Relaxed structures from a DFT study of these cases:
- WF6 adsorbed on a full inhibitor layer of acetylacetone (enol) (bound by Hacac + NH2* → C5H7O2* + NH3; 3.4 per nm²) on amorphous Si3N4 with 4.3 NH2 and 4.3 NH per nm²
- the reaction WF6 → WF5* + F* at a full inhibitor layer of acetylacetone (enol) (bound by Hacac + NH2* → C5H7O2* + NH3; 3.4 per nm²) on amorphous Si3N4 with 4.3 NH2 and 4.3 NH per nm²
- the reaction [C5H7O2]* + WF6 → F* + [C5H7O2]WF5 at a full inhibitor layer of acetylacetone (enol) (bound by Hacac + NH2* → C5H7O2* + NH3; 3.4 per nm²) on amorphous Si3N4 with 4.3 NH2 and 4.3 NH per nm²
- the reaction N-H* + WF6 → N-WF5* + HF at a full inhibitor layer of acetylacetone (enol) (bound by Hacac + NH2* → C5H7O2* + NH3; 3.4 per nm²) on amorphous Si3N4 with 4.3 NH2 and 4.3 NH per nm²
- WF6 adsorbed on a full inhibitor layer of acetylacetone (enol) (bound by Hacac + NH2* → C5H7O2* + NH3; 3.4 per nm²), less one molecule per cell, on amorphous Si3N4 with 4.3 NH2 and 4.3 NH per nm²
- the reaction N-H* + WF6 → N-WF5* + HF at a full inhibitor layer of acetylacetone (enol) (bound by Hacac + NH2* → C5H7O2* + NH3; 3.4 per nm²), less one molecule per cell, on amorphous Si3N4 with 4.3 NH2 and 4.3 NH per nm²
- the reaction WF6 → WF5* + F* at a full inhibitor layer of acetylacetone (enol) (bound by Hacac + NH2* → C5H7O2* + NH3; 3.4 per nm²), less one molecule per cell, on amorphous Si3N4 with 4.3 NH2 and 4.3 NH per nm²
- the reaction [C5H7O2]* + WF6 → F* + [C5H7O2]WF5 at a full inhibitor layer of acetylacetone (enol) (bound by Hacac + NH2* → C5H7O2* + NH3; 3.4 per nm²), less one molecule per cell, on amorphous Si3N4 with 4.3 NH2 and 4.3 NH per nm²

They can include metastable forms and reference structures, such as a clean host or a free molecule. Learned potentials proposed many of the starting structures, and made any amorphous part.

A slab (C20F6H48N42O8Si31W), relaxed in r2SCAN+rVV10 with the first 39 atoms held:
156
Lattice="10.7284 0 0 0.5929 10.8538 0 0 0 27.5" pbc="T T F"
H 2.188 4.547 6
H 5.754 2.33 6.18
H 10.494 4.261 6.169
H 3.997 7.335 6.398
H 6.981 8.052 6.417
H 3.483 2.948 6.589
H 6.258 10.457 6.727
H 5.228 4.859 6.786
Si 1.007 4.577 6.898
H 1.956 8.568 7.009
H 10.335 1.802 7.178
N 3.734 6.919 7.282
Si 5.192 1.868 7.478
N 3.711 2.662 7.536
N 8.811 6.255 7.483
H 2.967 10.382 7.474
N 5.474 0.144 7.553
H 8.732 0.884 7.605
H 11.187 8.916 7.608
N 0.959 6.191 7.706
Si 7.428 7.49 7.714
N 8.138 0.096 7.828
Si 4.791 5.75 7.882
Si 2.231 7.385 7.867
N 10.335 8.554 8.019
N 1.193 3.546 8.275
Si 10.277 6.88 8.401
N 3.258 10.443 8.433
Si 10.619 2.415 8.501
N 6.178 6.616 8.522
Si 6.697 0.455 8.707
N 6.376 2.136 8.839
Si 2.889 3.427 8.774
Si 9.291 9.658 8.783
Si 8.696 4.95 8.914
N 7.897 8.588 8.904
N 9.094 3.269 8.985
N 3.942 4.813 9.137
N 2.371 7.853 9.543
Si 2.266 0.799 9.611
N 0.545 1.133 9.551
Si 3.488 9.262 9.634
Si 7.496 3.025 9.838
N 9.792 5.968 9.788
N 7.274 4.739 9.895
N 3.072 2.273 10.003
N 4.989 8.638 10.013
Si 6.649 8.92 10.044
Si 6.427 6.2 10.217
N 7.117 10.532 10.348
N 9.662 10.512 10.315
Si 3.929 5.101 10.824
N 3.436 10.569 10.799
Si 10.547 0.252 10.893
Si 1.964 7.079 11.112
N 7.053 7.584 11.089
N 5.014 6.294 11.242
N 2.312 5.346 11.323
N 7.776 2.435 11.449
Si 10.023 5.756 11.452
Si 8.444 10.346 11.516
Si 3.668 2.455 11.617
N 4.658 3.797 11.598
Si 4.707 7.956 11.633
N 0.982 9.677 11.632
N 11.105 7.057 11.744
N 10.51 4.11 11.783
N 3.042 7.993 12.143
N 4.758 1.272 12.193
N 10.512 1.358 12.249
Si 9.437 2.758 12.284
Si 1.415 4.231 12.341
Si 4.4 10.704 12.251
Si 10.653 8.571 12.44
N 8.969 8.864 12.374
Si 6.456 1.724 12.526
H 5.086 4.066 12.474
N 8.724 6.034 12.539
Si 7.927 7.519 12.525
N 2.229 2.713 12.59
N 5.304 9.286 12.587
N 7.428 0.395 12.918
Si 2.161 9.351 12.876
Si 1.287 1.374 13.203
H 8.533 5.296 13.211
N 2.962 10.835 13.298
H 5.325 9.088 13.591
O 6.207 2.848 13.736
H 7.751 10.662 13.7
H 3.631 6.036 13.777
N 9.05 3.184 13.879
O 1.167 4.857 13.89
O 6.973 7.592 13.903
N 0.878 8.785 13.888
H 3.758 4.309 14.19
H 9.742 3.701 14.419
H 6.275 5.205 14.419
H 8.659 2.466 14.473
C 3.437 5.291 14.552
H 0.992 8.114 14.638
O 0.798 1.624 14.768
H 9.527 0.105 14.886
C 1.988 5.226 14.869
C 6.393 3.158 15.011
O 4.368 8.186 14.985
H 9.266 8.529 15.016
O 5.66 0.259 15.062
H 3.474 1.733 15.124
H 9.234 6.77 15.103
C 7.322 7.711 15.192
C 6.637 4.606 15.254
H 7.712 4.775 15.364
H 4.014 5.548 15.434
C 8.774 7.679 15.496
C 1.528 1.249 15.85
C 9.367 0.171 15.965
C 2.84 1.93 15.994
O 10.007 4.773 16.038
C 5.993 0.896 16.066
C 6.36 2.289 16.06
H 2.681 3.01 16.059
C 1.528 5.521 16.116
C 4.962 8.042 16.053
H 9.245 1.228 16.209
H 6.159 4.936 16.175
C 6.392 7.85 16.177
H 9.066 10.469 16.237
C 10.917 5.348 16.638
H 8.968 7.747 16.564
C 1.078 0.329 16.728
C 11.137 10.452 16.709
H 2.268 5.897 16.811
H 3.36 1.595 16.888
H 6.573 2.74 17.021
H 6.79 7.845 17.184
H 3.164 8.392 17.175
C 4.183 8.049 17.348
C 5.962 0.226 17.422
O 11.024 9.411 17.353
H 7.076 10.126 17.364
H 1.75 0.047 17.53
H 4.921 0.006 17.674
F 4.283 4.395 17.806
H 4.158 7.032 17.752
C 10.684 5.916 18.016
H 10.866 6.995 18.007
H 4.67 8.665 18.107
H 6.395 0.838 18.211
H 9.664 5.709 18.336
H 0.658 5.48 18.729
F 4.069 2.212 19.23
F 6.248 3.627 19.321
W 4.459 3.975 19.597
F 2.667 4.32 19.839
F 4.854 5.738 19.951
F 4.644 3.57 21.38

A slab (C20F6H48N42O8Si31W), relaxed in r2SCAN+rVV10 with the first 39 atoms held:
156
Lattice="10.7284 0 0 0.5929 10.8538 0 0 0 27.5" pbc="T T F"
H 2.188 4.547 6
H 5.754 2.33 6.18
H 10.494 4.261 6.169
H 3.997 7.335 6.398
H 6.981 8.052 6.417
H 3.483 2.948 6.589
H 6.258 10.457 6.727
H 5.228 4.859 6.786
Si 1.007 4.577 6.898
H 1.956 8.568 7.009
H 10.335 1.802 7.178
N 3.734 6.919 7.282
Si 5.192 1.868 7.478
N 3.711 2.662 7.536
N 8.811 6.255 7.483
H 2.967 10.382 7.474
N 5.474 0.144 7.553
H 8.732 0.884 7.605
H 11.187 8.916 7.608
N 0.959 6.191 7.706
Si 7.428 7.49 7.714
N 8.138 0.096 7.828
Si 4.791 5.75 7.882
Si 2.231 7.385 7.867
N 10.335 8.554 8.019
N 1.193 3.546 8.275
Si 10.277 6.88 8.401
N 3.258 10.443 8.433
Si 10.619 2.415 8.501
N 6.178 6.616 8.522
Si 6.697 0.455 8.707
N 6.376 2.136 8.839
Si 2.889 3.427 8.774
Si 9.291 9.658 8.783
Si 8.696 4.95 8.914
N 7.897 8.588 8.904
N 9.094 3.269 8.985
N 3.942 4.813 9.137
N 2.371 7.853 9.543
N 0.546 1.129 9.544
Si 2.266 0.8 9.609
Si 3.488 9.262 9.635
Si 7.497 3.023 9.838
N 9.789 5.97 9.789
N 7.274 4.739 9.894
N 3.067 2.274 10.004
N 4.991 8.639 10.015
Si 6.653 8.922 10.049
Si 6.43 6.2 10.219
N 7.121 10.533 10.35
N 9.665 10.506 10.312
Si 3.927 5.102 10.823
N 3.438 10.57 10.801
Si 10.548 0.25 10.888
Si 1.962 7.077 11.11
N 7.056 7.584 11.095
N 5.015 6.294 11.242
N 2.31 5.344 11.321
N 7.781 2.43 11.44
Si 10.021 5.757 11.455
Si 8.449 10.352 11.518
Si 3.671 2.455 11.617
N 4.655 3.798 11.59
Si 4.706 7.953 11.636
N 0.985 9.679 11.635
N 11.104 7.058 11.742
N 10.506 4.113 11.788
N 3.042 7.992 12.136
N 4.762 1.274 12.192
N 10.519 1.356 12.235
Si 9.435 2.75 12.293
Si 1.412 4.228 12.338
Si 4.403 10.71 12.252
H 5.118 4.058 12.45
Si 10.656 8.572 12.442
N 8.973 8.869 12.374
Si 6.465 1.731 12.535
Si 7.934 7.529 12.531
N 2.229 2.71 12.596
N 8.729 6.043 12.552
N 5.308 9.291 12.578
N 7.442 0.403 12.915
Si 2.162 9.344 12.875
Si 1.282 1.368 13.197
H 8.535 5.312 13.229
N 2.96 10.831 13.305
H 5.375 9.105 13.577
O 6.227 2.9 13.689
H 7.845 10.699 13.737
N 9.052 3.148 13.893
O 1.18 4.859 13.892
H 3.661 5.954 13.854
O 6.99 7.613 13.919
N 0.886 8.766 13.889
H 3.778 4.205 14.136
H 6.252 5.282 14.327
H 9.716 3.741 14.385
H 8.812 2.382 14.516
C 3.465 5.156 14.575
H 1.016 8.05 14.592
O 0.72 1.646 14.73
C 2.019 5.096 14.894
O 4.338 8.028 14.883
O 5.627 0.37 15.006
C 6.35 3.25 14.965
H 9.286 7.044 15.144
H 9.178 8.811 15.111
C 6.637 4.695 15.16
H 7.72 4.838 15.22
C 7.299 7.823 15.202
H 3.178 2.489 15.353
H 4.05 5.347 15.469
C 8.743 7.904 15.546
H 3.158 0.768 15.629
C 1.279 1.693 15.937
C 5.915 1.012 16.021
C 2.764 1.717 16.004
C 6.221 2.417 16.028
O 9.963 4.932 15.992
C 4.909 8.102 15.973
H 6.208 5.064 16.088
O 9.077 1.169 16.22
C 1.579 5.285 16.17
C 6.336 7.974 16.158
H 8.887 7.934 16.624
C 10.954 5.207 16.668
H 2.35 5.486 16.902
H 3.114 1.885 17.022
H 6.39 2.875 16.994
C 9.787 1.611 17.119
C 0.503 1.736 17.052
H 3.549 9.332 17.053
H 6.707 8.102 17.166
C 4.064 8.379 17.199
H 3.287 7.614 17.262
C 5.935 0.323 17.364
H 5.723 10.447 17.415
H 7.478 10.64 17.444
H 1.026 1.889 17.988
F 4.713 5.335 18.095
C 10.803 5.485 18.149
H 4.627 8.405 18.129
H 5.862 1.023 18.195
H 8.887 3.143 18.26
C 9.148 2.09 18.408
F 7.289 5.146 18.41
H 9.75 5.536 18.414
H 0.577 6.416 18.424
H 8.23 1.538 18.604
H 0.553 4.685 18.722
H 9.818 2.028 19.266
F 5.716 3.315 19.408
W 5.841 5.153 19.551
F 5.983 6.99 19.692
F 4.379 5.173 20.669
F 6.972 4.956 20.992

A slab (C20F6H48N42O8Si31W), relaxed in r2SCAN+rVV10 with the first 39 atoms held:
156
Lattice="10.7284 0 0 0.5929 10.8538 0 0 0 27.5" pbc="T T F"
H 2.188 4.547 6
H 5.754 2.33 6.18
H 10.494 4.261 6.169
H 3.997 7.335 6.398
H 6.981 8.052 6.417
H 3.483 2.948 6.589
H 6.258 10.457 6.727
H 5.228 4.859 6.786
Si 1.007 4.577 6.898
H 1.956 8.568 7.009
H 10.335 1.802 7.178
N 3.734 6.919 7.282
Si 5.192 1.868 7.478
N 3.711 2.662 7.536
N 8.811 6.255 7.483
H 2.967 10.382 7.474
N 5.474 0.144 7.553
H 8.732 0.884 7.605
H 11.187 8.916 7.608
N 0.959 6.191 7.706
Si 7.428 7.49 7.714
N 8.138 0.096 7.828
Si 4.791 5.75 7.882
Si 2.231 7.385 7.867
N 10.335 8.554 8.019
N 1.193 3.546 8.275
Si 10.277 6.88 8.401
N 3.258 10.443 8.433
Si 10.619 2.415 8.501
N 6.178 6.616 8.522
Si 6.697 0.455 8.707
N 6.376 2.136 8.839
Si 2.889 3.427 8.774
Si 9.291 9.658 8.783
Si 8.696 4.95 8.914
N 7.897 8.588 8.904
N 9.094 3.269 8.985
N 3.942 4.813 9.137
N 2.371 7.853 9.543
Si 2.266 0.799 9.61
N 0.545 1.133 9.551
Si 3.488 9.262 9.634
Si 7.496 3.025 9.838
N 9.793 5.968 9.788
N 7.274 4.738 9.895
N 3.072 2.272 10.002
N 4.989 8.638 10.013
Si 6.649 8.92 10.045
Si 6.427 6.2 10.217
N 7.117 10.532 10.348
N 9.661 10.512 10.316
Si 3.928 5.102 10.824
N 3.436 10.57 10.798
Si 10.546 0.252 10.894
Si 1.963 7.079 11.112
N 7.054 7.584 11.089
N 5.014 6.294 11.242
N 2.311 5.346 11.323
N 7.778 2.435 11.449
Si 10.023 5.756 11.453
Si 8.443 10.347 11.517
Si 3.668 2.456 11.617
N 4.658 3.797 11.597
Si 4.706 7.956 11.633
N 0.982 9.678 11.633
N 11.104 7.058 11.744
N 10.51 4.111 11.784
N 3.041 7.993 12.141
N 4.758 1.273 12.195
N 10.512 1.358 12.249
Si 4.399 10.705 12.249
Si 9.439 2.758 12.285
Si 1.416 4.232 12.342
Si 10.653 8.571 12.441
N 8.968 8.865 12.374
Si 6.457 1.728 12.526
H 5.083 4.066 12.474
N 8.725 6.036 12.541
Si 7.926 7.521 12.526
N 2.228 2.713 12.589
N 5.305 9.289 12.585
N 7.424 0.396 12.919
Si 2.161 9.35 12.877
Si 1.287 1.375 13.204
H 8.53 5.297 13.21
N 2.961 10.835 13.297
H 5.332 9.09 13.587
O 6.202 2.848 13.733
H 7.751 10.665 13.704
H 3.651 5.998 13.774
N 9.053 3.18 13.881
O 1.173 4.859 13.891
O 6.967 7.595 13.9
N 0.877 8.783 13.889
H 3.757 4.272 14.199
H 9.743 3.701 14.42
H 6.259 5.22 14.382
H 8.666 2.46 14.475
C 3.448 5.26 14.554
H 0.993 8.109 14.635
O 0.805 1.624 14.771
H 9.528 0.098 14.892
C 1.999 5.214 14.871
C 6.403 3.182 15.002
O 4.348 8.154 14.96
H 9.248 8.542 15.023
O 5.698 0.268 15.123
H 3.484 1.711 15.112
H 9.221 6.784 15.113
C 6.645 4.635 15.216
C 7.306 7.717 15.191
H 7.722 4.807 15.297
H 4.028 5.518 15.433
C 8.757 7.692 15.503
C 1.537 1.239 15.848
C 9.369 0.168 15.97
C 2.857 1.906 15.988
O 10.013 4.794 16.031
C 4.94 8.058 16.035
C 6.054 0.93 16.101
C 6.391 2.331 16.062
H 2.711 2.987 16.066
H 6.19 4.977 16.142
C 1.542 5.514 16.119
H 9.248 1.228 16.208
C 6.369 7.858 16.169
H 9.068 10.467 16.247
C 10.924 5.365 16.632
H 8.946 7.762 16.571
C 1.084 0.322 16.728
C 11.14 10.452 16.715
H 2.287 5.88 16.815
H 3.379 1.553 16.874
H 6.618 2.795 17.014
H 3.109 8.318 17.129
H 6.762 7.864 17.179
C 4.169 8.17 17.33
O 11.024 9.415 17.366
H 6.724 10.079 17.396
H 1.757 0.036 17.526
C 6.097 0.308 17.479
F 4.39 4.427 17.78
H 4.319 7.276 17.942
H 4.547 9.011 17.919
H 5.191 0.592 18.025
C 10.685 5.957 17.998
H 10.873 7.036 17.973
H 6.948 0.672 18.056
H 9.662 5.763 18.314
H 0.652 5.532 18.725
F 3.714 2.398 19.273
F 6.144 3.309 19.353
W 4.472 4.048 19.585
F 2.8 4.787 19.797
F 5.243 5.695 19.874
F 4.551 3.685 21.384

A slab (C20H48N42O8Si31), relaxed in r2SCAN+rVV10 with the first 39 atoms held:
149
Lattice="10.7284 0 0 0.5929 10.8538 0 0 0 27.5" pbc="T T F"
H 2.188 4.547 6
H 5.754 2.33 6.18
H 10.494 4.261 6.169
H 3.997 7.335 6.398
H 6.981 8.052 6.417
H 3.483 2.948 6.589
H 6.258 10.457 6.727
H 5.228 4.859 6.786
Si 1.007 4.577 6.898
H 1.956 8.568 7.009
H 10.335 1.802 7.178
N 3.734 6.919 7.282
Si 5.192 1.868 7.478
N 3.711 2.662 7.536
N 8.811 6.255 7.483
H 2.967 10.382 7.474
N 5.474 0.144 7.553
H 8.732 0.884 7.605
H 11.187 8.916 7.608
N 0.959 6.191 7.706
Si 7.428 7.49 7.714
N 8.138 0.096 7.828
Si 4.791 5.75 7.882
Si 2.231 7.385 7.867
N 10.335 8.554 8.019
N 1.193 3.546 8.275
Si 10.277 6.88 8.401
N 3.258 10.443 8.433
Si 10.619 2.415 8.501
N 6.178 6.616 8.522
Si 6.697 0.455 8.707
N 6.376 2.136 8.839
Si 2.889 3.427 8.774
Si 9.291 9.658 8.783
Si 8.696 4.95 8.914
N 7.897 8.588 8.904
N 9.094 3.269 8.985
N 3.942 4.813 9.137
N 2.371 7.853 9.543
N 0.545 1.133 9.55
Si 2.266 0.798 9.611
Si 3.489 9.265 9.636
Si 7.496 3.026 9.838
N 9.793 5.968 9.787
N 7.275 4.739 9.896
N 3.071 2.273 10.003
N 4.988 8.639 10.016
Si 6.647 8.92 10.043
Si 6.427 6.2 10.215
N 7.116 10.532 10.348
N 9.662 10.513 10.314
Si 3.93 5.1 10.824
N 3.431 10.571 10.802
Si 10.547 0.252 10.892
Si 1.964 7.078 11.111
N 7.053 7.585 11.088
N 5.015 6.292 11.245
N 2.313 5.344 11.323
N 7.776 2.434 11.448
Si 10.023 5.755 11.451
Si 8.444 10.346 11.513
Si 3.668 2.453 11.618
N 4.658 3.795 11.597
Si 4.706 7.956 11.631
N 0.983 9.677 11.628
N 11.105 7.056 11.745
N 10.51 4.109 11.781
N 3.041 7.991 12.144
N 4.758 1.271 12.195
N 10.511 1.357 12.249
Si 9.437 2.758 12.283
Si 1.415 4.229 12.338
Si 4.399 10.702 12.253
Si 10.654 8.571 12.436
N 8.97 8.864 12.371
Si 6.456 1.723 12.525
H 5.087 4.065 12.472
N 8.723 6.032 12.537
Si 7.929 7.519 12.522
N 2.229 2.712 12.592
N 5.301 9.283 12.593
N 7.429 0.394 12.917
Si 2.16 9.352 12.873
Si 1.285 1.372 13.204
H 8.534 5.296 13.211
N 2.961 10.835 13.302
H 5.319 9.084 13.597
O 6.217 2.851 13.734
H 7.751 10.659 13.697
H 3.627 6.042 13.77
N 9.05 3.188 13.879
O 1.163 4.855 13.889
O 6.984 7.594 13.907
N 0.878 8.786 13.886
H 3.756 4.315 14.184
H 9.748 3.698 14.419
H 6.248 5.213 14.422
H 8.655 2.472 14.473
C 3.433 5.296 14.545
H 0.993 8.115 14.635
O 0.788 1.621 14.767
H 9.508 0.098 14.881
C 1.985 5.23 14.863
C 6.369 3.164 15.012
O 4.393 8.178 15.021
H 9.292 8.532 15.003
O 5.646 0.266 15.052
H 9.262 6.772 15.075
H 3.462 1.729 15.155
C 7.35 7.711 15.191
C 6.617 4.613 15.253
H 7.694 4.781 15.35
H 4.01 5.557 15.426
C 8.805 7.677 15.48
C 1.507 1.248 15.856
C 9.345 0.169 15.959
C 2.815 1.938 16.012
C 5.949 0.905 16.062
C 6.303 2.302 16.064
H 2.647 3.018 16.055
O 10.01 4.769 16.055
C 1.53 5.526 16.112
C 5 8.023 16.08
H 9.226 1.229 16.197
H 6.15 4.945 16.179
C 6.433 7.846 16.187
H 9.041 10.471 16.232
H 9.009 7.739 16.546
C 10.924 5.348 16.645
C 1.053 0.328 16.731
C 11.111 10.452 16.711
H 2.273 5.906 16.802
H 3.322 1.623 16.921
H 6.476 2.759 17.031
H 6.843 7.841 17.19
H 3.205 8.317 17.224
C 5.893 0.234 17.417
C 4.235 7.999 17.385
O 10.994 9.417 17.363
H 7.012 10.136 17.368
H 1.719 0.05 17.54
H 4.848 0.007 17.645
H 4.243 6.981 17.79
C 10.703 5.916 18.025
H 10.887 6.996 18.017
H 4.713 8.629 18.138
H 6.308 0.846 18.216
H 9.686 5.711 18.354
H 0.684 5.478 18.733

A slab (C20F6H48N42O8Si31W), relaxed in r2SCAN+rVV10 with the first 39 atoms held:
156
Lattice="10.7284 0 0 0.5929 10.8538 0 0 0 27.5" pbc="T T F"
H 2.188 4.547 6
H 5.754 2.33 6.18
H 10.494 4.261 6.169
H 3.997 7.335 6.398
H 6.981 8.052 6.417
H 3.483 2.948 6.589
H 6.258 10.457 6.727
H 5.228 4.859 6.786
Si 1.007 4.577 6.898
H 1.956 8.568 7.009
H 10.335 1.802 7.178
N 3.734 6.919 7.282
Si 5.192 1.868 7.478
N 3.711 2.662 7.536
N 8.811 6.255 7.483
H 2.967 10.382 7.474
N 5.474 0.144 7.553
H 8.732 0.884 7.605
H 11.187 8.916 7.608
N 0.959 6.191 7.706
Si 7.428 7.49 7.714
N 8.138 0.096 7.828
Si 4.791 5.75 7.882
Si 2.231 7.385 7.867
N 10.335 8.554 8.019
N 1.193 3.546 8.275
Si 10.277 6.88 8.401
N 3.258 10.443 8.433
Si 10.619 2.415 8.501
N 6.178 6.616 8.522
Si 6.697 0.455 8.707
N 6.376 2.136 8.839
Si 2.889 3.427 8.774
Si 9.291 9.658 8.783
Si 8.696 4.95 8.914
N 7.897 8.588 8.904
N 9.094 3.269 8.985
N 3.942 4.813 9.137
N 2.371 7.853 9.543
Si 2.228 0.795 9.614
N 0.515 1.11 9.592
Si 3.475 9.265 9.631
Si 7.494 3.03 9.844
N 9.803 5.981 9.791
N 7.274 4.743 9.889
N 3.06 2.263 9.994
N 4.991 8.684 9.985
Si 6.648 8.931 10.027
Si 6.408 6.194 10.207
N 7.152 10.534 10.331
N 9.734 10.408 10.367
Si 3.908 5.122 10.817
N 3.343 10.546 10.817
Si 10.559 0.226 11.033
Si 1.954 7.115 11.114
N 6.976 7.596 11.095
N 4.99 6.309 11.216
N 2.296 5.391 11.314
N 7.781 2.46 11.46
Si 10.02 5.773 11.456
Si 8.443 10.307 11.515
Si 3.687 2.484 11.591
N 4.673 3.827 11.572
Si 4.753 7.979 11.595
N 10.514 4.142 11.802
N 11.104 7.086 11.803
N 4.798 1.286 12.094
N 3.062 8.055 12.052
N 0.858 9.696 12.127
Si 4.428 10.749 12.218
N 10.559 1.429 12.28
Si 9.442 2.791 12.307
Si 1.422 4.282 12.354
N 8.843 8.821 12.367
Si 6.481 1.704 12.519
H 5.103 4.076 12.453
N 8.684 6.023 12.492
N 2.278 2.795 12.58
Si 7.822 7.471 12.552
Si 10.488 8.474 12.611
N 5.287 9.312 12.583
N 7.468 0.388 12.893
Si 2.347 9.404 12.926
H 8.509 5.254 13.135
Si 1.349 1.474 13.229
N 2.435 0.109 13.271
H 5.379 9.167 13.6
H 3.194 6.658 13.712
H 7.811 10.664 13.689
O 6.137 2.731 13.794
H 3.839 5.024 13.818
N 8.994 3.243 13.885
O 1.168 4.902 13.9
O 6.841 7.431 13.907
C 3.329 5.809 14.38
N 10.559 8.152 14.369
F 2.193 8.741 14.359
H 8.551 2.538 14.463
H 9.735 3.659 14.453
H 11.053 7.283 14.586
O 0.886 1.867 14.752
H 5.899 4.973 14.77
C 2.019 5.313 14.85
F 10.441 10.718 14.813
O 5.696 0.043 14.91
H 8.049 5.143 14.997
H 9.113 6.509 15.025
C 6.193 2.887 15.112
H 3.374 2.052 15.174
H 3.955 6.12 15.207
C 7.045 7.022 15.18
O 4.609 8.785 15.247
C 8.191 6.127 15.447
F 8.388 9.286 15.443
C 5.786 4.236 15.555
H 3.195 0.426 15.798
H 4.727 4.185 15.826
W 10.189 9.25 15.904
C 6.074 0.556 15.963
C 2.926 1.471 15.984
C 1.446 1.654 15.972
C 6.43 1.945 16.062
O 10.234 4.413 16.148
C 1.688 5.32 16.167
C 6.198 7.322 16.197
C 4.993 8.119 16.199
H 6.331 4.542 16.444
H 8.329 5.978 16.512
F 1.162 9.347 16.623
H 10.29 1.911 16.798
C 0.464 4.835 16.785
H 2.446 5.713 16.833
H 3.364 1.796 16.924
C 0.595 1.675 17.019
F 9.94 7.771 16.995
H 6.551 2.337 17.065
H 6.469 6.88 17.148
H 6.78 9.621 17.141
H 3.241 8.578 17.343
F 9.653 10.425 17.278
C 6.594 10.682 17.282
C 4.205 8.098 17.489
H 5.579 10.806 17.675
H 4.067 7.073 17.843
H 6.703 0.236 18.006
H 2.506 0.044 18.246
C 0.421 4.897 18.288
H 4.763 8.619 18.273
C 0.845 1.437 18.434
H 11.04 5.942 18.595
H 10.316 4.309 18.665
H 1.35 4.528 18.726
C 2.139 0.817 18.921
H 2.916 1.583 19.009
O 10.699 1.704 19.25
H 1.964 0.403 19.912

A slab (C20H48N42O8Si31), relaxed in r2SCAN+rVV10 with the first 39 atoms held:
149
Lattice="10.7284 0 0 0.5929 10.8538 0 0 0 27.5" pbc="T T F"
H 2.188 4.547 6
H 5.754 2.33 6.18
H 10.494 4.261 6.169
H 3.997 7.335 6.398
H 6.981 8.052 6.417
H 3.483 2.948 6.589
H 6.258 10.457 6.727
H 5.228 4.859 6.786
Si 1.007 4.577 6.898
H 1.956 8.568 7.009
H 10.335 1.802 7.178
N 3.734 6.919 7.282
Si 5.192 1.868 7.478
N 3.711 2.662 7.536
N 8.811 6.255 7.483
H 2.967 10.382 7.474
N 5.474 0.144 7.553
H 8.732 0.884 7.605
H 11.187 8.916 7.608
N 0.959 6.191 7.706
Si 7.428 7.49 7.714
N 8.138 0.096 7.828
Si 4.791 5.75 7.882
Si 2.231 7.385 7.867
N 10.335 8.554 8.019
N 1.193 3.546 8.275
Si 10.277 6.88 8.401
N 3.258 10.443 8.433
Si 10.619 2.415 8.501
N 6.178 6.616 8.522
Si 6.697 0.455 8.707
N 6.376 2.136 8.839
Si 2.889 3.427 8.774
Si 9.291 9.658 8.783
Si 8.696 4.95 8.914
N 7.897 8.588 8.904
N 9.094 3.269 8.985
N 3.942 4.813 9.137
N 2.371 7.853 9.543
N 0.548 1.13 9.542
Si 2.267 0.798 9.611
Si 3.49 9.265 9.636
Si 7.497 3.024 9.837
N 9.79 5.97 9.789
N 7.276 4.739 9.898
N 3.067 2.274 10.006
N 4.989 8.64 10.02
Si 6.649 8.922 10.045
Si 6.428 6.199 10.216
N 7.118 10.532 10.349
N 9.663 10.514 10.307
Si 3.93 5.099 10.823
N 3.433 10.571 10.805
Si 10.548 0.25 10.88
Si 1.964 7.075 11.109
N 7.049 7.587 11.095
N 5.016 6.29 11.246
N 2.311 5.341 11.323
N 7.778 2.429 11.44
Si 10.021 5.754 11.451
Si 8.449 10.354 11.511
Si 3.671 2.451 11.619
N 4.655 3.794 11.593
Si 4.708 7.953 11.632
N 0.986 9.676 11.619
N 11.106 7.053 11.744
N 10.504 4.108 11.782
N 3.043 7.986 12.143
N 4.762 1.271 12.196
N 10.517 1.352 12.232
Si 9.432 2.746 12.289
Si 1.409 4.224 12.331
Si 4.403 10.704 12.257
Si 10.658 8.572 12.43
N 8.979 8.868 12.359
Si 6.464 1.726 12.533
H 5.121 4.056 12.45
N 8.728 6.041 12.546
Si 7.939 7.531 12.52
N 2.229 2.71 12.6
N 5.295 9.279 12.603
N 7.442 0.399 12.914
Si 2.161 9.351 12.86
Si 1.277 1.365 13.193
H 8.533 5.313 13.226
N 2.957 10.833 13.309
H 5.334 9.087 13.605
O 6.232 2.892 13.701
H 7.829 10.685 13.725
N 9.05 3.147 13.889
O 1.16 4.854 13.889
H 3.61 6.047 13.861
O 7.026 7.627 13.93
N 0.887 8.775 13.878
H 3.761 4.296 14.108
H 9.717 3.742 14.374
H 6.197 5.278 14.402
H 8.824 2.379 14.516
C 3.431 5.232 14.568
H 1.019 8.062 14.583
O 0.701 1.642 14.726
C 1.985 5.14 14.885
O 5.617 0.335 14.99
C 6.319 3.225 14.981
H 9.421 7.123 14.97
O 4.43 8.092 15.061
H 9.24 8.88 15.099
C 6.613 4.666 15.203
H 7.697 4.805 15.216
C 7.407 7.805 15.198
H 3.152 2.509 15.308
H 4.015 5.415 15.464
C 8.865 7.92 15.471
H 3.147 0.794 15.631
C 1.265 1.706 15.926
C 5.866 0.977 16.014
C 2.75 1.75 15.984
C 6.161 2.384 16.036
O 9.928 4.943 15.969
C 5.058 7.944 16.109
O 9.049 1.202 16.237
H 6.227 5.007 16.162
C 1.533 5.351 16.155
C 6.497 7.883 16.208
H 9.063 7.862 16.54
C 10.909 5.241 16.647
H 2.293 5.6 16.885
H 3.104 1.947 16.994
H 6.295 2.841 17.008
C 0.499 1.725 17.051
C 9.793 1.54 17.152
H 6.915 7.935 17.206
H 3.258 8.081 17.265
C 5.852 0.277 17.353
C 4.302 7.813 17.416
H 5.672 10.366 17.355
H 7.414 10.64 17.479
H 4.36 6.775 17.764
H 1.033 1.869 17.984
C 10.74 5.521 18.128
H 5.706 0.966 18.186
H 4.742 8.429 18.203
H 9.686 5.469 18.395
H 0.414 6.505 18.383
C 9.227 1.746 18.548
H 8.142 1.808 18.5
H 0.574 4.786 18.712
H 9.633 2.647 19.012
H 9.505 0.901 19.185
